Relaxed structures from a DFT study of NH adsorbed on Mo/N-terminated β-Mo2N(001)

They can include metastable forms and reference structures, such as a clean host or a free molecule. Learned potentials proposed many of the starting structures, and made any amorphous part.

A slab (HMo72N37), relaxed in rev-vdW-DF2 with the first 72 atoms held:
110
Lattice="12.0037 0 0 -3.0009 9.0027 0 0 0 27.5" pbc="T T F"
Mo 1.511 1.5 6
Mo 7.512 1.5 6
Mo -1.49 4.501 6
Mo 4.511 4.501 6
Mo 1.51 7.502 6
Mo 7.512 7.502 6
N 0.01 0 6.094
N 6.012 0 6.094
N 3.011 3.001 6.094
N 9.013 3.001 6.094
N 0.01 6.002 6.094
N 6.012 6.002 6.094
Mo 4.511 1.5 6.189
Mo 10.513 1.5 6.189
Mo 1.511 4.501 6.189
Mo 7.512 4.501 6.189
Mo -1.49 7.502 6.189
Mo 4.511 7.502 6.189
Mo 3.011 0 7.997
Mo 9.013 0 7.997
Mo 0.01 3.001 7.997
Mo 6.012 3.001 7.997
Mo 3.011 6.002 7.997
Mo 9.013 6.002 7.997
N 1.511 1.5 8.091
N 7.512 1.5 8.091
N -1.49 4.501 8.091
N 4.511 4.501 8.091
N 1.51 7.502 8.091
N 7.512 7.502 8.091
Mo 0.01 0 8.185
Mo 6.012 0 8.185
Mo 3.011 3.001 8.185
Mo 9.013 3.001 8.185
Mo 0.01 6.002 8.185
Mo 6.012 6.002 8.185
Mo 4.511 1.5 9.993
Mo 10.513 1.5 9.993
Mo 1.511 4.501 9.993
Mo 7.512 4.501 9.993
Mo -1.49 7.502 9.993
Mo 4.511 7.502 9.993
N 3.011 0 10.088
N 9.013 0 10.088
N 0.01 3.001 10.088
N 6.012 3.001 10.088
N 3.011 6.002 10.088
N 9.013 6.002 10.088
Mo 1.511 1.5 10.182
Mo 7.512 1.5 10.182
Mo -1.49 4.501 10.182
Mo 4.511 4.501 10.182
Mo 1.51 7.502 10.182
Mo 7.512 7.502 10.182
Mo 0.01 0 11.99
Mo 6.012 0 11.99
Mo 3.011 3.001 11.99
Mo 9.013 3.001 11.99
Mo 0.01 6.002 11.99
Mo 6.012 6.002 11.99
N 4.511 1.5 12.084
N 10.513 1.5 12.084
N 1.511 4.501 12.084
N 7.512 4.501 12.084
N -1.49 7.502 12.084
N 4.511 7.502 12.084
Mo 3.011 0 12.178
Mo 9.013 0 12.178
Mo 0.01 3.001 12.178
Mo 6.012 3.001 12.178
Mo 3.011 6.002 12.178
Mo 9.013 6.002 12.178
N 6.012 0.008 14.061
N 3.01 2.994 14.06
N 9 3.014 14.077
N 0.024 5.985 14.056
N 5.998 6.02 14.056
N -2.978 8.99 14.077
Mo 1.511 1.492 14.182
Mo 7.513 1.51 14.182
Mo 10.513 1.5 14.174
Mo -1.488 4.488 14.175
Mo 4.499 4.51 14.153
Mo 1.523 7.494 14.153
Mo 4.46 7.463 14.25
Mo 7.511 7.516 14.175
Mo 4.511 1.5 14.279
Mo 1.561 4.541 14.25
Mo 7.511 4.52 14.252
Mo -1.489 7.484 14.252
Mo 9.108 0.106 16.046
Mo -0.087 2.894 16.047
Mo 6.027 3.024 15.996
Mo 3.011 6.002 15.994
Mo 9.012 6.002 15.997
Mo -0.005 8.981 15.996
Mo 11.89 0.113 16.083
Mo 9.137 2.886 16.083
Mo 3.011 3.01 16.059
Mo 0.011 6.003 16.052
Mo 6.01 6 16.052
Mo 3.012 8.993 16.06
N 1.566 1.488 16.332
N 7.456 1.513 16.333
N -1.486 4.545 16.333
N 4.502 4.514 16.334
N 1.519 7.49 16.334
N 7.507 7.459 16.332
N 10.513 1.5 17.163
H 10.511 1.501 18.194

A slab (HMo72N37), relaxed in rev-vdW-DF2 with the first 72 atoms held:
110
Lattice="12.0037 0 0 -3.0009 9.0027 0 0 0 27.5" pbc="T T F"
Mo 1.511 1.5 6
Mo 7.512 1.5 6
Mo -1.49 4.501 6
Mo 4.511 4.501 6
Mo 1.51 7.502 6
Mo 7.512 7.502 6
N 0.01 0 6.094
N 6.012 0 6.094
N 3.011 3.001 6.094
N 9.013 3.001 6.094
N 0.01 6.002 6.094
N 6.012 6.002 6.094
Mo 4.511 1.5 6.189
Mo 10.513 1.5 6.189
Mo 1.511 4.501 6.189
Mo 7.512 4.501 6.189
Mo -1.49 7.502 6.189
Mo 4.511 7.502 6.189
Mo 3.011 0 7.997
Mo 9.013 0 7.997
Mo 0.01 3.001 7.997
Mo 6.012 3.001 7.997
Mo 3.011 6.002 7.997
Mo 9.013 6.002 7.997
N 1.511 1.5 8.091
N 7.512 1.5 8.091
N -1.49 4.501 8.091
N 4.511 4.501 8.091
N 1.51 7.502 8.091
N 7.512 7.502 8.091
Mo 0.01 0 8.185
Mo 6.012 0 8.185
Mo 3.011 3.001 8.185
Mo 9.013 3.001 8.185
Mo 0.01 6.002 8.185
Mo 6.012 6.002 8.185
Mo 4.511 1.5 9.993
Mo 10.513 1.5 9.993
Mo 1.511 4.501 9.993
Mo 7.512 4.501 9.993
Mo -1.49 7.502 9.993
Mo 4.511 7.502 9.993
N 3.011 0 10.088
N 9.013 0 10.088
N 0.01 3.001 10.088
N 6.012 3.001 10.088
N 3.011 6.002 10.088
N 9.013 6.002 10.088
Mo 1.511 1.5 10.182
Mo 7.512 1.5 10.182
Mo -1.49 4.501 10.182
Mo 4.511 4.501 10.182
Mo 1.51 7.502 10.182
Mo 7.512 7.502 10.182
Mo 0.01 0 11.99
Mo 6.012 0 11.99
Mo 3.011 3.001 11.99
Mo 9.013 3.001 11.99
Mo 0.01 6.002 11.99
Mo 6.012 6.002 11.99
N 4.511 1.5 12.084
N 10.513 1.5 12.084
N 1.511 4.501 12.084
N 7.512 4.501 12.084
N -1.49 7.502 12.084
N 4.511 7.502 12.084
Mo 3.011 0 12.178
Mo 9.013 0 12.178
Mo 0.01 3.001 12.178
Mo 6.012 3.001 12.178
Mo 3.011 6.002 12.178
Mo 9.013 6.002 12.178
N 0.026 0.006 14.046
N 2.995 2.994 14.046
Mo 4.501 4.496 14.023
Mo 7.524 7.507 14.023
N 6.006 0.005 14.062
N 9.018 2.995 14.062
N 0.01 6.002 14.063
N 6.012 6.002 14.112
Mo 1.511 1.5 14.17
Mo 7.513 1.499 14.174
Mo -1.498 4.508 14.17
Mo 1.519 7.495 14.17
Mo 4.522 1.51 14.259
Mo 10.502 1.491 14.259
Mo 1.522 4.517 14.259
Mo 7.502 4.521 14.257
Mo -1.503 7.487 14.258
Mo 4.521 7.483 14.258
Mo 6.002 3.006 15.945
Mo 6.022 8.998 15.945
Mo 0.045 0.044 16.047
Mo 0.002 3.012 15.973
Mo 2.975 2.957 16.048
Mo 3.012 5.99 15.954
Mo 9.011 6.013 15.954
Mo 0.018 8.991 15.973
Mo 6.014 0.012 16.052
Mo 9.009 2.991 16.052
N 4.489 4.477 16.126
Mo 0.009 6.002 16.056
N 7.535 7.526 16.126
N 7.512 1.5 16.342
N -1.494 4.503 16.331
N 1.514 7.501 16.331
N 1.511 1.5 16.352
Mo 6.011 6.003 16.377
N 6.006 6.006 18.128
H 6.001 6.007 19.148
